Relaxed structures from a DFT study of the aqueous cleavage of the Ga-O bond of GaF2(H2O)-OGa(OH)2(H2O) (a cluster model of Ga2O3) by HF2⁻; 3 further explicit waters

They can include metastable forms and fragments. Learned potentials proposed many of the starting structures.

The reactants' complex (4 F, 2 Ga, 13 H and 8 O atoms, charge -1, singlet), relaxed in B3LYP-D4 in a continuum of water:
27
pbc="F F F"
O 1.927 -2.841 -0.302
Ga 1.404 -1.137 -0.707
O 2.165 -0.264 -2.123
O 1.826 0.001 0.784
O -0.503 -1.159 -0.817
Ga -1.544 -1.893 0.545
O -1.464 -0.702 2.011
F -0.768 -3.45 1.03
F -3.253 -2.125 0.042
F -1.59 0.904 -1.596
F 0.753 -0.706 2.919
O 0.691 2.082 -2.279
O 0.971 2.425 0.433
O -1.699 1.664 0.872
H 1.214 -3.312 0.162
H 2.136 -0.789 -2.938
H 1.43 -0.306 1.678
H 1.53 0.97 0.661
H -1.614 0.238 1.673
H 0.035 2.312 0.708
H -0.481 -0.705 2.465
H 1.27 1.285 -2.327
H -0.206 1.698 -2.114
H 0.923 2.433 -0.558
H -0.94 -0.29 -1.188
H -2.454 2.239 1.066
H -1.759 1.429 -0.1

The products' complex (4 F, 2 Ga, 13 H and 8 O atoms, charge -1, singlet), relaxed in B3LYP-D4 in a continuum of water:
27
pbc="F F F"
O 0.612 -1.388 1.942
Ga -0.974 -1.369 0.962
O -2.257 -2.609 1.389
O -0.348 -1.857 -0.823
O -1.7 0.312 0.936
Ga 2.098 1.063 -0.663
O 2.381 0.211 1.111
F 3.761 1.403 -1.335
F 0.827 1.618 -1.902
F 1.893 -0.713 -1.289
F 1.827 2.654 0.319
O -0.151 2.306 2.103
O -2.064 -1.123 -2.641
O -1.839 1.324 -1.566
H 0.964 -2.281 2.074
H -1.941 -3.515 1.256
H 0.53 -1.425 -1.046
H -0.994 -1.632 -1.571
H 1.668 -0.472 1.439
H 2.458 0.881 1.811
H -1.843 0.975 -0.633
H 0.278 1.989 2.912
H -1.129 0.98 1.382
H -2.047 -0.164 -2.362
H -1.714 -1.138 -3.545
H 0.59 2.472 1.474
H -0.887 1.5 -1.734

An intermediate (4 F, 2 Ga, 13 H and 8 O atoms, charge -1, singlet), relaxed in B3LYP-D4 in a continuum of water:
27
pbc="F F F"
O 0.88 -0.865 -3.153
Ga 1.082 -0.841 -1.339
O 2.674 -1.303 -0.533
O -0.349 -1.999 -0.733
O 0.701 0.793 -0.503
Ga 0.814 1.285 1.467
O -1.006 0.256 1.759
F 0.804 1.611 3.313
F -0.263 2.812 1.06
F -0.276 -2.188 1.753
F 2.478 2.094 1.181
O -1.749 2.072 -0.983
O 1.74 -0.534 1.828
O -2.503 -0.591 -1.306
H 1.583 -0.368 -3.597
H 2.932 -2.226 -0.675
H -0.322 -2.143 0.284
H -1.225 -1.535 -0.924
H -1.623 0.392 1.022
H -0.855 -0.735 1.802
H -3.281 -0.746 -0.75
H -1.856 2.757 -1.66
H -1.34 2.514 -0.198
H 2.274 -0.84 1.041
H 1.057 -1.254 1.932
H -2.284 0.363 -1.19
H -0.089 1.219 -0.898

An intermediate (4 F, 2 Ga, 13 H and 8 O atoms, charge -1, singlet), relaxed in B3LYP-D4 in a continuum of water:
27
pbc="F F F"
O 1.983 -1.06 0.883
Ga 0.46 -1.597 -0.065
O 0.127 -3.305 -0.666
O 1.209 -0.975 -1.926
O -0.749 -0.154 -0.139
Ga -1.01 1.414 1.088
O 0.961 1.174 1.777
F -2.788 1.614 0.416
F -0.287 2.552 -0.28
F -1.166 2.837 2.305
F -1.533 0.137 2.451
O 1.593 1.62 -1.827
O -2.572 0.7 -2.07
O -0.464 -2.076 1.757
H 2.723 -0.869 0.287
H 0.408 -3.41 -1.586
H 2.028 -1.415 -2.203
H 1.401 0.016 -1.914
H 1.432 0.331 1.473
H 0.988 1.159 2.747
H 0.147 -2.396 2.44
H 0.889 1.984 -1.224
H -1.225 -0.015 -0.985
H -3.26 0.047 -2.264
H -2.831 1.097 -1.203
H 2.433 1.835 -1.394
H -0.899 -1.247 2.123
